Relaxed point defects in TaSb3O8 (Pc)

Each is one defect in a periodic cell, named by the atoms that it adds and removes. Nearby atoms may have rearranged, and its site needn't be the most stable one. Unless it was free, the lattice is the bulk crystal's, which may come from another functional.

One interstitial Sb atom (O64Sb25Ta8, charge +1), loosely relaxed in r2SCAN:
97
Lattice="0 -11.0128 0 9.7919 -5.5064 -0.0052 0.0329 0 11.866" pbc="T T T"
Sb 7.359 -7.564 0.01
Ta 4.946 -4.847 0.033
Sb 7.428 -13.163 0.09
O 8.241 -9.193 0.644
O 8.433 -14.732 0.716
O 3.792 -11.949 0.727
O 3.459 -9.457 0.718
O 8.801 -6.468 0.68
O 3.36 -3.705 0.69
O 8.806 -11.897 0.769
O 4.156 -6.229 1.082
O 0.986 -10.646 1.765
O 0.77 -4.865 1.804
O 5.696 -10.508 1.866
O 6.509 -7.66 1.891
O 1.177 -7.588 1.948
O 5.946 -4.816 1.942
O 1.655 -2.194 1.892
O 6.806 -13.199 2.025
Sb 2.949 -10.637 2.242
Sb 9.622 -11.936 2.754
Sb 2.25 -3.949 2.842
Sb 7.028 -9.459 2.936
Sb 5.159 -6.492 2.885
Sb 0.161 -1.283 3.026
Sb 7.401 -15.06 3.08
Sb 5.288 -12.468 3.108
Sb 2.439 -8.043 3.527
O 0.729 -3.21 4.047
O 5.615 -8.667 4.092
O 1.768 -6.179 4.106
O 6.729 -5.82 4.127
O 5.872 -14.181 4.203
O 1.623 -11.615 4.177
O 6.542 -11.419 4.201
O 0.794 -8.755 4.271
O 3.865 -10.459 5.29
O 8.376 -7.689 5.337
O 3.57 -2.217 5.34
O 8.78 -10.461 5.383
O 3.399 -7.752 5.406
O 3.904 -4.957 5.376
O 8.806 -15.95 5.459
O 8.393 -13.238 5.504
Ta 2.467 -11.707 5.905
Sb 4.938 -8.97 5.918
Sb 9.781 -8.894 5.919
Ta 7.363 -6.163 5.947
Ta 7.395 -11.707 5.954
Sb 4.949 -3.444 5.991
Sb 0.078 -8.937 6.062
Ta 2.448 -6.083 6.069
O 5.859 -7.332 6.54
O 1.411 -4.575 6.544
O 6.364 -10.088 6.634
O 1.037 -1.882 6.603
O 5.885 -12.847 6.686
O 1.496 -10.144 6.686
O 1.044 -7.33 6.702
O 6.355 -4.596 6.673
O 3.35 -11.643 7.784
O 4.131 -8.882 7.772
O 8.973 -8.831 7.806
O 3.314 -6.058 7.838
O 9.05 -14.343 7.925
O 8.087 -11.57 7.86
O 8.136 -6.087 7.853
O 4.157 -3.359 7.876
Sb 4.799 -12.563 8.791
Sb 7.471 -9.748 8.794
Sb 2.685 -9.854 8.897
Sb 4.698 -7.133 8.851
Sb 9.577 -7.032 8.926
Sb 7.59 -4.315 8.929
Sb 9.56 -12.477 8.96
Sb 2.733 -4.253 9.029
O 3.207 -7.99 9.859
O 4.196 -10.667 10.044
O 8.842 -10.608 10.045
O 8.123 -7.893 10.037
O 3.331 -2.45 10.045
O 8.184 -13.404 10.126
O 9.004 -5.206 10.074
O 4.075 -5.194 10.186
O 1.249 -5.988 11.021
O 1.487 -11.624 11.164
O 1.007 -8.877 11.177
O 0.999 -3.261 11.231
O 5.893 -8.739 11.286
O 6.369 -6.038 11.258
O 5.972 -14.285 11.444
O 6.405 -11.638 11.356
Ta 5.066 -10.349 11.747
Ta 9.754 -10.269 11.713
Ta 0.081 -10.388 11.836
Sb 2.374 -7.528 11.776
Sb 2.482 -2.129 11.811

One interstitial Sb atom (O64Sb25Ta8, charge +3), loosely relaxed in r2SCAN:
97
Lattice="0 -11.0128 0 9.7919 -5.5064 -0.0052 0.0329 0 11.866" pbc="T T T"
Sb 7.359 -7.641 -0.003
Sb 2.504 -2.134 0.058
O 8.36 -9.213 0.624
O 8.848 -11.969 0.659
O 3.921 -11.948 0.732
O 3.588 -9.077 0.682
O 3.917 -6.505 0.74
O 8.741 -6.465 0.723
O 8.3 -14.698 0.769
O 3.464 -3.716 0.756
O 6.44 -7.824 1.796
O 5.863 -4.747 1.847
O 6.617 -13.098 1.892
O 5.645 -10.406 1.901
O 1.696 -7.703 1.88
O 0.822 -4.964 1.872
O 1.594 -2.185 1.911
O 0.658 -10.505 1.958
Sb 4.499 -7.898 2.268
Sb 7.42 -14.824 2.709
Sb 5.07 -12.147 2.857
Sb 0.295 -6.731 2.942
Sb 2.132 -3.918 2.95
Sb 0.063 -1.277 2.975
Sb 2.098 -9.719 3.126
Sb 7.192 -9.592 3.085
Sb 4.791 -5.302 3.587
O 6.573 -11.44 4.091
O 5.73 -8.763 4.135
O 5.561 -3.446 4.103
O 0.711 -3.123 4.107
O 1.56 -11.454 4.167
O 0.796 -8.669 4.177
O 1.697 -5.882 4.15
O 6.538 -5.912 4.218
O 3.786 -10.41 5.307
O 8.751 -10.432 5.304
O 8.367 -13.236 5.402
O 8.358 -7.73 5.389
O 3.518 -7.648 5.353
O 8.793 -5.001 5.354
O 3.956 -4.95 5.447
O 3.497 -2.213 5.45
Ta 7.375 -11.68 5.919
Sb 4.914 -8.935 5.936
Ta 7.346 -6.205 5.928
Sb 9.771 -14.492 5.987
Ta 2.449 -11.718 5.961
Sb 9.803 -8.931 5.96
Ta 2.365 -6.245 5.986
Sb 4.968 -3.376 6.077
O 5.9 -12.8 6.623
O 6.311 -10.119 6.612
O 0.975 -7.376 6.613
O 1.447 -4.587 6.585
O 0.977 -1.834 6.615
O 1.443 -10.098 6.681
O 5.874 -7.354 6.654
O 6.386 -4.566 6.709
O 3.251 -11.579 7.826
O 8.177 -11.563 7.797
O 4.056 -8.832 7.815
O 9.012 -8.831 7.836
O 3.234 -6.062 7.837
O 8.165 -6.075 7.843
O 8.989 -14.348 7.856
O 4.129 -3.313 7.906
Sb 2.593 -9.798 8.838
Sb 4.688 -12.52 8.913
Sb 9.58 -12.522 8.903
Sb 7.559 -9.788 8.879
Sb 4.674 -7.071 8.854
Sb 9.592 -7.046 8.886
Sb 7.546 -4.34 8.871
Sb 2.668 -4.287 8.972
O 9.01 -10.643 10.044
O 3.218 -7.917 10.029
O 8.15 -7.906 10.031
O 8.177 -13.408 10.052
O 4.054 -10.649 10.069
O 8.999 -5.151 10.107
O 4.105 -5.117 10.12
O 3.283 -2.388 10.091
O 5.979 -8.87 11.223
O 1.477 -6.051 11.207
O 5.976 -14.293 11.31
O 6.38 -11.584 11.266
O 6.333 -6.099 11.312
O 1.11 -3.333 11.316
O 1.473 -11.611 11.366
O 1.047 -8.877 11.366
Ta 4.968 -10.396 11.727
Sb 7.453 -13.087 11.841
Ta 0.047 -10.439 11.84
Ta 9.814 -10.334 11.809
Sb 2.427 -7.585 11.82
Ta 4.996 -4.808 11.825

One interstitial Sb atom (O64Sb25Ta8, charge +5), loosely relaxed in r2SCAN:
97
Lattice="0 -11.0128 0 9.7919 -5.5064 -0.0052 0.0329 0 11.866" pbc="T T T"
Ta 0.09 -4.766 0.042
Sb 2.581 -2.158 0.086
O 3.412 -9.242 0.545
O 8.308 -14.667 0.643
O 8.808 -12.118 0.641
O 8.271 -9.252 0.627
O 8.82 -6.508 0.609
O 4.012 -12.016 0.675
O 4.049 -6.527 0.682
O 3.437 -3.802 0.697
Sb 0.018 -8.129 1.467
O 6.528 -13.217 1.832
O 5.715 -10.463 1.844
O 0.623 -10.026 1.906
O 6.543 -7.697 1.851
O 1.807 -7.505 1.874
O 5.735 -4.979 1.871
O 0.623 -4.831 1.949
O 1.758 -2.181 1.957
Sb 5.158 -12.238 2.933
Sb 7.112 -9.446 2.879
Sb 5.077 -6.734 2.925
Sb 2.229 -4.143 2.898
Sb 7.073 -4.086 3.086
Sb 0.263 -1.423 3.122
Sb 2.347 -9.571 3.32
Sb 9.539 -11.957 3.874
O 5.645 -8.645 4.046
O 6.655 -11.494 4.125
O 1.645 -11.372 4.146
O 6.585 -5.9 4.099
O 5.659 -3.184 4.148
O 0.856 -8.633 4.244
O 0.883 -3.1 4.155
O 1.545 -5.846 4.282
O 8.854 -10.512 5.155
O 3.751 -10.366 5.224
O 8.734 -15.903 5.331
O 8.581 -13.06 5.277
O 3.424 -7.704 5.265
O 8.432 -7.739 5.339
O 3.852 -4.99 5.327
O 3.521 -2.2 5.442
Sb 4.864 -8.877 5.876
Ta 7.367 -6.209 5.914
Ta 2.497 -11.74 5.997
Ta 7.184 -11.663 6.037
Sb 0.061 -8.983 6.045
Ta 2.482 -6.203 6.029
Sb 4.895 -3.514 5.977
Sb 0.057 -3.446 5.969
O 6.279 -10.084 6.511
O 5.888 -7.338 6.522
O 5.969 -12.952 6.577
O 6.342 -4.642 6.643
O 0.985 -1.827 6.627
O 1.447 -10.159 6.724
O 1.042 -7.387 6.686
O 1.429 -4.598 6.673
O 8.902 -14.296 7.788
O 3.328 -11.58 7.789
O 8.193 -11.533 7.76
O 4.09 -8.822 7.772
O 8.992 -8.848 7.803
O 3.307 -6.064 7.831
O 8.198 -6.094 7.778
O 4.125 -3.341 7.857
Sb 2.686 -9.803 8.843
Sb 9.641 -7.1 8.755
Sb 9.548 -12.513 8.927
Sb 4.724 -7.038 8.903
Sb 2.71 -4.296 8.947
Sb 7.533 -4.323 8.854
Sb 4.71 -12.523 8.994
Sb 7.59 -9.763 9.038
O 9.092 -16.087 10.018
O 8.068 -13.41 10.002
O 4.13 -10.687 10.028
O 3.223 -7.891 9.99
O 8.186 -7.932 10.007
O 9.04 -10.655 10.108
O 4.142 -5.208 10.081
O 3.268 -2.41 10.08
O 6.392 -11.5 11.161
O 5.918 -8.814 11.22
O 6.446 -6.058 11.241
O 5.866 -3.322 11.207
O 1.6 -11.576 11.37
O 1.513 -6.028 11.382
O 1.064 -3.248 11.371
O 0.888 -8.644 11.554
Ta 0.069 -10.616 11.734
Sb 7.214 -13.092 11.774
Ta 4.904 -10.335 11.833
Sb 7.367 -7.652 11.827
Sb 2.627 -7.569 11.842
Ta 4.984 -4.899 11.842

One interstitial Sb atom (O64Sb25Ta8, charge -1), loosely relaxed in r2SCAN:
97
Lattice="0 -11.0128 0 9.7919 -5.5064 -0.0052 0.0329 0 11.866" pbc="T T T"
Sb 2.441 -7.628 0.036
Ta 0.031 -4.852 0.021
Ta 4.879 -4.82 0.045
Sb 7.443 -7.661 0.119
Sb 2.484 -2.059 0.115
O 3.903 -6.447 0.603
O 8.299 -14.72 0.654
O 8.793 -11.964 0.679
O 3.961 -11.932 0.721
O 8.331 -9.266 0.745
O 3.447 -9.181 0.689
O 3.498 -3.666 0.672
O 8.873 -6.51 0.811
O 6.539 -13.142 1.81
O 5.761 -10.394 1.848
O 0.768 -10.449 1.937
O 1.627 -7.689 1.916
O 0.749 -4.986 1.922
O 5.706 -4.951 1.905
O 6.605 -7.67 1.972
O 1.71 -2.158 1.97
Sb 7.107 -14.899 2.889
Sb 5.083 -12.164 2.915
Sb 0.121 -6.75 2.938
Sb 0.216 -1.22 2.948
Sb 2.184 -9.493 3.011
Sb 7.177 -9.504 2.999
Sb 5.149 -6.731 3.07
Sb 2.227 -4.131 3.099
O 5.615 -13.996 3.882
O 6.585 -11.335 4.073
O 0.739 -8.608 4.115
O 5.709 -8.615 4.132
O 1.524 -5.908 4.123
O 1.608 -11.331 4.172
O 6.511 -5.832 4.249
O 0.849 -3.149 4.165
O 3.683 -4.987 4.972
O 8.798 -15.946 5.327
O 8.814 -10.46 5.344
O 3.356 -2.176 5.274
O 8.267 -13.24 5.442
O 3.897 -10.446 5.386
O 3.501 -7.706 5.365
O 8.428 -7.745 5.406
Sb 4.863 -3.403 5.806
Ta 2.464 -11.647 5.911
Ta 7.297 -11.631 5.893
Ta 2.476 -6.156 5.888
Sb 9.793 -14.389 5.955
Sb 4.937 -8.903 5.966
Ta 7.453 -6.182 5.963
Sb 0.064 -3.46 5.96
O 5.739 -12.517 6.474
O 1.414 -10.049 6.616
O 6.433 -9.947 6.625
O 0.987 -7.291 6.554
O 1.513 -4.575 6.644
O 5.877 -7.299 6.659
O 1.021 -1.863 6.709
O 6.713 -4.768 7.025
O 3.361 -5.994 7.745
O 8.166 -11.548 7.839
O 3.962 -8.883 7.779
O 8.531 -6.333 7.792
O 9.069 -14.212 7.856
O 3.119 -11.541 7.855
O 9.134 -8.962 7.891
O 3.98 -3.172 7.933
Sb 7.106 -14.224 8.448
Sb 0.141 -1.763 8.819
Sb 4.585 -12.455 8.909
Sb 9.712 -12.412 8.858
Sb 2.52 -9.8 8.914
Sb 7.597 -9.799 8.937
Sb 4.597 -7.174 8.857
Sb 2.749 -4.286 8.984
Sb 7.211 -5.727 9.324
O 3.049 -7.883 10.005
O 8.289 -13.265 10.058
O 9.06 -10.605 10.085
O 4.031 -10.521 10.101
O 8.263 -7.929 10.117
O 4.248 -5.13 10.061
O 9.046 -5.38 10.173
O 3.251 -2.356 10.159
O 6.341 -11.567 11.216
O 5.993 -14.348 11.253
O 5.982 -8.779 11.347
O 1.461 -6.081 11.318
O 1.528 -11.539 11.375
O 1.016 -8.835 11.356
O 6.51 -6.046 11.435
O 1.081 -3.305 11.43
Ta 9.814 -15.889 11.85
Sb 7.405 -13.091 11.834
Ta 4.939 -10.318 11.836

One interstitial Sb atom (O64Sb25Ta8, charge -3), loosely relaxed in r2SCAN:
97
Lattice="0 -11.0128 0 9.7919 -5.5064 -0.0052 0.0329 0 11.866" pbc="T T T"
Sb 7.424 -13.107 0.009
Sb 7.293 -7.6 0.042
Ta 4.928 -4.797 0.023
O 8.392 -14.68 0.641
O 3.368 -9.88 0.622
O 4.715 -12.243 0.721
O 8.833 -11.907 0.747
O 8.33 -9.175 0.653
O 8.66 -6.434 0.726
O 3.449 -3.722 0.654
O 4.15 -6.214 1.076
O 0.819 -10.77 1.742
O 5.834 -10.42 1.895
O 1.072 -7.717 1.912
O 6.465 -7.665 1.923
O 0.758 -4.953 1.865
O 6.007 -4.792 1.86
O 6.88 -13.159 1.97
O 1.435 -2.393 2.032
Sb 2.732 -10.714 2.402
Sb 5.259 -12.298 2.787
Sb 9.584 -12.026 2.766
Sb 5.136 -6.411 2.875
Sb 2.156 -4.027 3.009
Sb 7.379 -15.01 3.08
Sb 7.076 -9.394 3.053
Sb 0.048 -1.415 3.066
Sb 2.518 -8.13 3.34
O 5.829 -14.234 4.131
O 6.613 -11.343 4.148
O 5.575 -8.662 4.118
O 6.82 -5.818 4.104
O 1.505 -11.56 4.177
O 1.578 -5.958 4.197
O 0.697 -3.242 4.208
O 0.828 -8.613 4.269
O 3.822 -10.438 5.273
O 3.818 -4.922 5.346
O 3.494 -2.193 5.294
O 8.761 -10.442 5.448
O 3.358 -7.741 5.441
O 8.389 -7.677 5.43
O 8.813 -15.922 5.465
O 8.371 -13.218 5.476
Ta 2.425 -11.697 5.905
Ta 7.34 -11.678 5.904
Sb 4.889 -8.95 5.94
Sb 4.912 -3.409 5.878
Sb 0.076 -8.901 6.024
Ta 2.386 -6.09 5.985
Ta 7.349 -6.139 5.961
Sb 9.771 -8.911 6.057
O 5.841 -7.314 6.504
O 5.849 -12.831 6.591
O 6.306 -10.097 6.637
O 6.287 -4.574 6.589
O 1.056 -1.866 6.614
O 1.484 -10.103 6.676
O 0.981 -7.297 6.741
O 1.404 -4.576 6.702
O 3.338 -11.617 7.753
O 4.129 -8.869 7.803
O 3.287 -6.058 7.822
O 4.103 -3.355 7.767
O 9.041 -14.336 7.89
O 8.097 -11.591 7.866
O 8.954 -8.839 7.859
O 8.001 -5.994 7.872
Sb 4.761 -12.607 8.766
Sb 7.47 -15.193 8.873
Sb 9.613 -12.496 8.889
Sb 2.718 -9.846 8.922
Sb 7.547 -9.793 8.885
Sb 4.679 -7.033 8.888
Sb 2.695 -4.245 8.98
Sb 9.533 -6.816 9.084
O 3.235 -7.975 9.911
O 3.33 -2.467 9.938
O 4.197 -10.754 10.026
O 9.021 -10.591 10.026
O 8.239 -13.415 10.061
O 8.156 -7.879 10.099
O 4.101 -5.185 10.117
O 8.746 -5.126 10.078
O 1.061 -0.635 10.823
O 6.665 -11.508 11.09
O 1.02 -8.935 11.186
O 1.364 -6.058 11.157
O 6.273 -6.126 11.222
O 6.034 -14.307 11.295
O 1.12 -3.319 11.255
O 5.898 -8.821 11.362
Ta 9.782 -15.917 11.835
Ta 5.099 -10.519 11.772
Sb 2.387 -7.636 11.839
Ta 0.056 -4.751 11.761
Sb 2.562 -2.001 11.861

One interstitial Sb atom (O64Sb25Ta8, charge +2, atomic moments summing to 0.9 μB), loosely relaxed in r2SCAN:
97
Lattice="0 -11.0128 0 9.7919 -5.5064 -0.0052 0.0329 0 11.866" pbc="T T T"
Sb 2.423 -7.558 0.009
Sb 7.391 -7.58 0.004
Ta 4.924 -4.856 0.013
Sb 7.426 -13.177 0.07
O 8.296 -9.209 0.627
O 8.413 -14.747 0.705
O 3.757 -11.883 0.71
O 3.459 -9.34 0.745
O 8.81 -6.466 0.688
O 3.388 -3.683 0.704
O 8.832 -11.94 0.755
O 3.976 -6.37 0.888
O 0.98 -10.634 1.761
O 5.678 -10.499 1.869
O 6.525 -7.691 1.886
O 1.349 -7.56 1.891
O 0.765 -4.866 1.851
O 5.818 -4.891 1.917
O 1.656 -2.184 1.885
O 6.758 -13.232 1.999
Sb 2.925 -10.625 2.251
Sb 9.69 -12.001 2.741
Sb 5.158 -6.595 2.889
Sb 2.248 -3.927 2.862
Sb 7.316 -15.097 3.041
Sb 7.03 -9.497 2.967
Sb 0.157 -1.265 3.014
Sb 5.258 -12.466 3.1
Sb 2.478 -8.057 3.603
O 1.645 -11.578 4.145
O 5.622 -8.645 4.112
O 1.776 -6.197 4.116
O 6.629 -5.858 4.122
O 0.731 -3.187 4.05
O 5.834 -14.187 4.18
O 6.523 -11.415 4.193
O 0.766 -8.719 4.228
O 3.858 -10.426 5.312
O 8.361 -7.684 5.323
O 3.57 -2.188 5.339
O 8.764 -10.454 5.353
O 3.412 -7.739 5.449
O 3.88 -4.949 5.391
O 8.766 -4.93 5.396
O 8.368 -13.237 5.46
Ta 2.45 -11.689 5.897
Sb 9.767 -8.89 5.907
Ta 7.349 -6.164 5.945
Ta 7.394 -11.707 5.955
Sb 4.947 -8.961 5.964
Sb 0.047 -8.937 6.023
Sb 4.936 -3.433 5.988
Ta 2.432 -6.073 6.098
O 1.392 -4.569 6.55
O 5.866 -7.329 6.566
O 1.023 -1.865 6.577
O 5.884 -12.84 6.678
O 1.462 -10.131 6.665
O 6.367 -10.092 6.662
O 1.009 -7.328 6.684
O 6.343 -4.591 6.662
O 3.319 -11.6 7.803
O 8.146 -11.582 7.841
O 4.139 -8.841 7.833
O 8.978 -8.823 7.795
O 8.144 -6.074 7.827
O 9.019 -14.344 7.889
O 3.277 -6.067 7.869
O 4.13 -3.33 7.862
Sb 4.782 -12.547 8.792
Sb 7.527 -9.781 8.818
Sb 9.593 -12.537 8.928
Sb 2.702 -9.833 8.909
Sb 4.715 -7.07 8.906
Sb 9.583 -7.021 8.906
Sb 7.571 -4.317 8.917
Sb 2.712 -4.227 9.023
O 8.946 -10.64 10.044
O 3.295 -7.942 10.024
O 8.142 -7.892 10.027
O 3.333 -2.433 10.045
O 8.175 -13.414 10.101
O 4.181 -10.657 10.062
O 9.01 -5.187 10.056
O 4.107 -5.145 10.135
O 1.469 -11.633 11.15
O 1.055 -8.864 11.241
O 1.408 -6.008 11.172
O 1.032 -3.29 11.23
O 5.938 -8.766 11.285
O 6.353 -6.066 11.287
O 5.965 -14.312 11.42
O 6.401 -11.641 11.353
Ta 9.797 -10.302 11.736
Ta 0.079 -10.382 11.82
Ta 5.077 -10.348 11.757
Sb 2.48 -2.125 11.809

One interstitial Sb atom (O64Sb25Ta8, charge +4, atomic moments summing to 0.8 μB), loosely relaxed in r2SCAN:
97
Lattice="0 -11.0128 0 9.7919 -5.5064 -0.0052 0.0329 0 11.866" pbc="T T T"
Sb 2.515 -2.136 0.064
O 8.348 -9.214 0.647
O 8.847 -11.969 0.667
O 3.921 -11.934 0.735
O 8.743 -6.464 0.735
O 8.3 -14.709 0.775
O 3.655 -9.019 0.784
O 3.904 -6.478 0.762
O 3.462 -3.72 0.782
O 6.419 -7.828 1.793
O 6.624 -13.12 1.894
O 5.69 -10.437 1.877
O 1.719 -7.69 1.902
O 0.813 -4.973 1.868
O 5.826 -4.763 1.874
O 1.635 -2.205 1.932
O 0.704 -10.508 1.959
Sb 4.507 -7.823 2.283
Sb 7.431 -14.838 2.701
Sb 5.083 -12.149 2.852
Sb 0.285 -6.735 2.947
Sb 2.129 -3.963 2.926
Sb 0.106 -1.277 2.983
Sb 7.18 -9.578 3.053
Sb 2.114 -9.699 3.151
Sb 4.791 -5.254 3.606
O 5.616 -8.772 4.039
O 6.584 -11.43 4.076
O 1.699 -5.862 4.139
O 5.57 -3.437 4.117
O 0.762 -3.128 4.109
O 1.591 -11.436 4.161
O 0.791 -8.668 4.18
O 6.492 -5.942 4.222
O 8.78 -10.453 5.3
O 3.763 -10.401 5.292
O 3.499 -7.639 5.337
O 8.781 -5.015 5.336
O 8.354 -13.248 5.383
O 8.348 -7.747 5.366
O 3.956 -4.955 5.426
O 3.5 -2.217 5.46
Ta 7.379 -11.679 5.901
Sb 4.886 -8.93 5.919
Ta 7.343 -6.218 5.929
Sb 9.754 -14.504 5.984
Ta 2.448 -11.723 5.976
Sb 9.803 -8.936 5.951
Ta 2.344 -6.246 5.997
Sb 4.976 -3.367 6.091
O 6.314 -10.097 6.547
O 5.905 -12.79 6.631
O 0.954 -7.375 6.603
O 5.864 -7.364 6.632
O 1.46 -4.577 6.586
O 0.964 -1.827 6.593
O 1.428 -10.103 6.684
O 6.379 -4.576 6.705
O 8.973 -14.347 7.849
O 3.249 -11.575 7.832
O 8.163 -11.556 7.79
O 4.049 -8.83 7.812
O 9.014 -8.83 7.826
O 3.23 -6.065 7.831
O 8.16 -6.082 7.836
O 4.133 -3.315 7.913
Sb 2.591 -9.796 8.848
Sb 4.689 -12.519 8.92
Sb 9.566 -12.522 8.892
Sb 7.553 -9.781 8.858
Sb 4.671 -7.076 8.85
Sb 9.596 -7.044 8.88
Sb 7.545 -4.346 8.875
Sb 2.661 -4.285 8.971
O 8.992 -10.638 10.041
O 8.16 -7.903 10.031
O 8.178 -13.417 10.056
O 4.043 -10.639 10.092
O 3.238 -7.924 10.058
O 9.009 -5.152 10.106
O 4.095 -5.123 10.125
O 3.29 -2.4 10.1
O 5.986 -8.864 11.215
O 1.467 -6.055 11.211
O 5.972 -14.289 11.325
O 6.383 -11.587 11.253
O 6.33 -6.095 11.333
O 1.11 -3.337 11.335
O 1.47 -11.629 11.365
O 1.079 -8.894 11.394
Ta 4.994 -10.396 11.731
Sb 7.458 -13.089 11.843
Ta 0.057 -10.452 11.843
Ta 9.803 -10.332 11.794
Sb 2.429 -7.575 11.834
Ta 4.99 -4.804 11.813
Sb 7.401 -7.64 11.855

One interstitial Sb atom (O64Sb25Ta8, charge -2, atomic moments summing to 0.7 μB), loosely relaxed in r2SCAN:
97
Lattice="0 -11.0128 0 9.7919 -5.5064 -0.0052 0.0329 0 11.866" pbc="T T T"
Sb 7.411 -13.117 0.013
Sb 7.306 -7.594 0.037
Ta 4.905 -4.802 0.04
O 3.362 -9.838 0.624
O 8.335 -9.173 0.643
O 8.377 -14.68 0.666
O 4.665 -12.216 0.746
O 8.831 -11.9 0.726
O 8.687 -6.439 0.716
O 3.409 -3.722 0.708
O 4.13 -6.223 1.085
O 0.841 -10.732 1.735
O 0.763 -4.908 1.84
O 5.828 -10.415 1.901
O 6.493 -7.659 1.93
O 5.965 -4.805 1.894
O 6.859 -13.145 1.982
O 1.093 -7.644 1.955
O 1.501 -2.324 2.034
Sb 2.731 -10.622 2.393
Sb 9.531 -11.963 2.692
Sb 5.256 -12.284 2.82
Sb 5.149 -6.451 2.879
Sb 2.207 -3.977 2.917
Sb 7.355 -15.005 3.084
Sb 7.085 -9.402 3.055
Sb 0.074 -1.399 3.078
Sb 2.456 -7.998 3.463
O 5.806 -14.201 4.124
O 6.604 -11.356 4.147
O 5.595 -8.659 4.126
O 6.76 -5.819 4.109
O 1.544 -11.565 4.166
O 1.677 -6.142 4.165
O 0.699 -3.256 4.162
O 0.841 -8.739 4.281
O 3.829 -10.448 5.282
O 3.488 -2.211 5.308
O 8.769 -10.462 5.421
O 3.367 -7.76 5.432
O 8.366 -7.689 5.385
O 3.842 -4.948 5.352
O 8.807 -15.955 5.466
O 8.376 -13.239 5.463
Ta 2.428 -11.706 5.911
Ta 7.354 -11.7 5.904
Sb 4.904 -8.967 5.945
Sb 4.91 -3.415 5.885
Sb 0.069 -8.93 6.037
Sb 9.759 -8.909 6.01
Ta 7.338 -6.15 5.964
Ta 2.418 -6.087 6.056
O 5.838 -7.326 6.526
O 5.851 -12.833 6.591
O 6.329 -10.104 6.635
O 1.398 -4.585 6.636
O 6.304 -4.568 6.581
O 1.035 -1.872 6.589
O 1.475 -10.131 6.702
O 0.997 -7.323 6.725
O 3.337 -11.632 7.763
O 4.136 -8.883 7.809
O 8.954 -8.836 7.827
O 3.301 -6.084 7.834
O 4.123 -3.364 7.781
O 9.024 -14.347 7.891
O 8.102 -11.599 7.85
O 7.993 -6.013 7.868
Sb 4.781 -12.601 8.763
Sb 7.542 -9.793 8.848
Sb 9.601 -12.509 8.904
Sb 2.709 -9.866 8.929
Sb 4.689 -7.075 8.907
Sb 7.458 -4.197 8.873
Sb 2.71 -4.222 9.012
Sb 9.523 -6.831 9.063
O 3.232 -7.988 9.92
O 3.356 -2.474 9.948
O 4.195 -10.766 10.038
O 9.012 -10.594 10.002
O 8.21 -13.42 10.06
O 8.144 -7.879 10.083
O 4.085 -5.186 10.14
O 8.745 -5.134 10.074
O 1.093 -11.609 10.811
O 6.652 -11.514 11.112
O 1.363 -6.037 11.141
O 0.985 -8.899 11.189
O 1.12 -3.293 11.211
O 5.999 -14.299 11.333
O 6.277 -6.107 11.257
O 5.899 -8.808 11.365
Ta 0.063 -4.726 11.72
Ta 9.785 -15.908 11.819
Ta 5.103 -10.507 11.778
Sb 2.388 -7.627 11.846
Sb 2.569 -1.968 11.843

One interstitial O atom (O65Sb24Ta8, charge +2), loosely relaxed in r2SCAN:
97
Lattice="0 -11.0128 0 9.7919 -5.5064 -0.0052 0.0329 0 11.866" pbc="T T T"
Sb 7.349 -13.154 0.049
Ta 9.752 -10.399 0.005
Ta 4.875 -4.864 0.043
Sb 2.42 -2.142 0.026
Ta 4.891 -10.447 0.05
Sb 2.449 -7.649 0.108
Sb 7.301 -7.641 0.059
O 8.305 -9.231 0.639
O 8.331 -14.74 0.663
O 3.791 -11.958 0.719
O 8.726 -11.967 0.738
O 8.731 -6.474 0.706
O 3.414 -3.707 0.703
O 3.847 -6.483 0.757
O 3.315 -9.272 1.1
O 6.544 -13.258 1.921
O 0.74 -10.548 1.878
O 5.721 -10.536 1.898
O 0.781 -4.989 1.93
O 5.679 -4.993 1.925
O 1.596 -2.255 1.91
O 1.587 -7.733 1.993
O 6.554 -7.746 1.956
Sb 2.049 -9.534 2.844
Sb 5.089 -12.312 2.989
Sb 7.131 -9.571 3.007
Sb 5.124 -6.775 3.018
Sb 2.243 -4.024 2.98
Sb 7.12 -4.032 2.992
Sb 0.179 -1.324 3.003
Sb 0.17 -6.67 3.058
O 3.825 -9.885 3.681
O 1.662 -11.328 4.077
O 5.722 -14.139 4.156
O 6.483 -11.394 4.179
O 0.886 -8.632 4.152
O 5.891 -8.538 4.249
O 1.649 -5.871 4.178
O 6.537 -5.858 4.175
O 0.82 -3.123 4.159
O 3.819 -10.239 5.117
O 8.798 -15.901 5.346
O 8.704 -10.411 5.303
O 8.429 -13.165 5.377
O 3.595 -7.587 5.422
O 8.441 -7.642 5.389
O 3.827 -4.84 5.378
O 3.574 -2.056 5.386
Ta 7.336 -11.697 5.936
Ta 7.397 -6.129 5.922
Ta 2.349 -11.724 5.95
Sb 9.776 -8.955 5.967
Sb 0.049 -8.897 5.992
Sb 5.02 -8.776 6.026
Ta 2.469 -6.134 5.975
Sb 4.936 -3.388 5.98
O 1.479 -10.07 6.603
O 1.042 -7.329 6.611
O 6.368 -4.542 6.647
O 1.01 -1.839 6.579
O 5.928 -12.846 6.665
O 6.267 -10.112 6.659
O 5.993 -7.267 6.735
O 1.399 -4.573 6.665
O 3.332 -11.471 7.712
O 8.996 -14.304 7.84
O 8.173 -11.539 7.812
O 8.945 -8.802 7.83
O 8.183 -6.009 7.82
O 4.078 -3.273 7.846
O 4.116 -8.77 7.859
O 3.26 -6.035 7.869
Sb 7.523 -4.262 8.843
Sb 4.666 -12.505 8.897
Sb 7.541 -9.807 8.906
Sb 2.688 -9.738 8.934
Sb 2.648 -4.256 8.948
Sb 9.572 -12.5 8.951
Sb 4.68 -6.96 9.009
Sb 9.517 -7.013 8.972
O 8.963 -5.141 10.045
O 3.231 -2.378 10.045
O 8.132 -13.386 10.067
O 8.993 -10.661 10.074
O 4.048 -10.642 10.128
O 8.073 -7.899 10.063
O 4.069 -5.14 10.122
O 3.289 -7.954 10.16
O 1.356 -11.686 11.274
O 6.28 -11.637 11.316
O 1.383 -6.189 11.34
O 6.281 -6.132 11.312
O 1.072 -3.414 11.315
O 1.125 -8.943 11.401
O 5.834 -8.844 11.431
O 5.94 -3.359 11.353
Ta 9.748 -15.924 11.802
